Relaxed structures: CdSbO2I

In CdSbO2I, every Cd atom was replaced by Mn, Zn or Hg. Each began in the structure of CdSbO2I, and the atoms and the lattice relaxed within its symmetry.

CdSbO2I (P21/m), relaxed in r2SCAN (our DFT code):
{"group": "P2_1/m", "cell": {"a": 6.968, "b": 4.032, "c": 7.73, "beta": 104.11}, "sites": [["Cd", "2e", 0.1732, 0.75, 0.4325], ["I", "2e", 0.4546, 0.25, 0.703], ["O", "2e", 0.0254, 0.25, 0.3493], ["O", "2e", 0.0293, 0.25, 0.9117], ["Sb", "2e", 0.1432, 0.75, 0.9018]]}

CdSbO2I (P21/m), relaxed in HSE06 (our DFT code):
{"group": "P2_1/m", "cell": {"a": 6.992, "b": 4.013, "c": 7.745, "beta": 104.17}, "sites": [["Cd", "2e", 0.1758, 0.75, 0.4353], ["I", "2e", 0.4538, 0.25, 0.7024], ["O", "2e", 0.0264, 0.25, 0.3481], ["O", "2e", 0.03, 0.25, 0.9138], ["Sb", "2e", 0.141, 0.75, 0.9015]]}

CdSbO2I (P21/m), relaxed in AM05 (SIESTA):
{"group": "P2_1/m", "cell": {"a": 6.788, "b": 4.1, "c": 7.601, "beta": 102.86}, "sites": [["Cd", "2e", 0.1603, 0.75, 0.4166], ["I", "2e", 0.4513, 0.25, 0.7012], ["O", "2e", 0.0197, 0.25, 0.3545], ["O", "2e", 0.0302, 0.25, 0.9034], ["Sb", "2e", 0.1591, 0.75, 0.9027]]}

MnSbO2I (P21/m), spin-polarized, not the ground state, relaxed in r2SCAN (our DFT code):
{"group": "P2_1/m", "cell": {"a": 7.193, "b": 4.104, "c": 7.393, "beta": 93.21}, "sites": [["I", "2e", 0.2624, 0.25, 0.5551], ["Mn", "2e", 0.3654, 0.25, 0.904], ["O", "2e", 0.0987, 0.25, 0.043], ["O", "2e", 0.3513, 0.75, 0.0105], ["Sb", "2e", 0.1226, 0.75, 0.1574]]}

MnSbO2I (P21/m), spin-polarized, not the ground state, relaxed in HSE06 (our DFT code):
{"group": "P2_1/m", "cell": {"a": 7.226, "b": 4.097, "c": 7.368, "beta": 92.56}, "sites": [["I", "2e", 0.2608, 0.25, 0.5507], ["Mn", "2e", 0.3665, 0.25, 0.9009], ["O", "2e", 0.0975, 0.25, 0.042], ["O", "2e", 0.3511, 0.75, 0.0115], ["Sb", "2e", 0.121, 0.75, 0.1559]]}

ZnSbO2I (P21/m), relaxed in r2SCAN (our DFT code) (doubtful: it relaxed to a cell whose proportions differ from the given one's by over 8%):
{"group": "P2_1/m", "cell": {"a": 6.873, "b": 4.087, "c": 7.851, "beta": 97.58}, "sites": [["I", "2e", 0.2621, 0.25, 0.5872], ["O", "2e", 0.1042, 0.25, 0.0427], ["O", "2e", 0.3532, 0.75, 0.9993], ["Sb", "2e", 0.1399, 0.75, 0.1479], ["Zn", "2e", 0.3623, 0.25, 0.9045]]}

ZnSbO2I (P21/m), relaxed in HSE06 (our DFT code) (doubtful: it relaxed to a cell whose proportions differ from the given one's by over 8%):
{"group": "P2_1/m", "cell": {"a": 6.905, "b": 4.078, "c": 8.078, "beta": 97.17}, "sites": [["I", "2e", 0.2605, 0.25, 0.5965], ["O", "2e", 0.1021, 0.25, 0.0413], ["O", "2e", 0.353, 0.75, 0.0009], ["Sb", "2e", 0.1378, 0.75, 0.1415], ["Zn", "2e", 0.3643, 0.25, 0.9036]]}

HgSbO2I (P21/m), relaxed in r2SCAN (our DFT code):
{"group": "P2_1/m", "cell": {"a": 7.469, "b": 4.169, "c": 7.809, "beta": 90.18}, "sites": [["Hg", "2e", 0.4367, 0.25, 0.824], ["I", "2e", 0.2468, 0.25, 0.544], ["O", "2e", 0.0738, 0.25, 0.0542], ["O", "2e", 0.3452, 0.75, 0.9991], ["Sb", "2e", 0.1156, 0.75, 0.1309]]}

HgSbO2I (P21/m), relaxed in HSE06 (our DFT code) (doubtful: it relaxed to a cell whose proportions differ from the given one's by over 8%):
{"group": "P2_1/m", "cell": {"a": 7.501, "b": 4.178, "c": 8.246, "beta": 92.5}, "sites": [["Hg", "2e", 0.4365, 0.25, 0.8293], ["I", "2e", 0.2373, 0.25, 0.566], ["O", "2e", 0.0722, 0.25, 0.0541], ["O", "2e", 0.3431, 0.75, 0.004], ["Sb", "2e", 0.1182, 0.75, 0.1238]]}

MnSbO2I (P21/m), held on the lattice of CdSbO2I, spin-polarized, relaxed in PBEsol (our DFT code):
{"group": "P2_1/m", "cell": {"a": 6.818, "b": 4.036, "c": 7.637, "beta": 103.45}, "sites": [["I", "2e", 0.4593, 0.25, 0.7003], ["Mn", "2e", 0.1343, 0.75, 0.4115], ["O", "2e", 0.0156, 0.25, 0.8913], ["O", "2e", 0.0185, 0.25, 0.364], ["Sb", "2e", 0.1542, 0.75, 0.8964]]}

MnSbO2I (P21/m), held on the lattice of CdSbO2I, spin-polarized, relaxed in r2SCAN (our DFT code):
{"group": "P2_1/m", "cell": {"a": 6.966, "b": 4.032, "c": 7.73, "beta": 104.1}, "sites": [["I", "2e", 0.4494, 0.25, 0.6962], ["Mn", "2e", 0.1415, 0.75, 0.4202], ["O", "2e", 0.0155, 0.25, 0.8965], ["O", "2e", 0.0203, 0.25, 0.3594], ["Sb", "2e", 0.146, 0.75, 0.8976]]}

MnSbO2I (P21/m), held on the lattice of CdSbO2I, spin-polarized, relaxed in HSE06 (our DFT code):
{"group": "P2_1/m", "cell": {"a": 6.989, "b": 4.013, "c": 7.745, "beta": 104.16}, "sites": [["I", "2e", 0.443, 0.25, 0.6931], ["Mn", "2e", 0.1451, 0.75, 0.4254], ["O", "2e", 0.0171, 0.25, 0.8999], ["O", "2e", 0.0208, 0.25, 0.3569], ["Sb", "2e", 0.1437, 0.75, 0.8981]]}
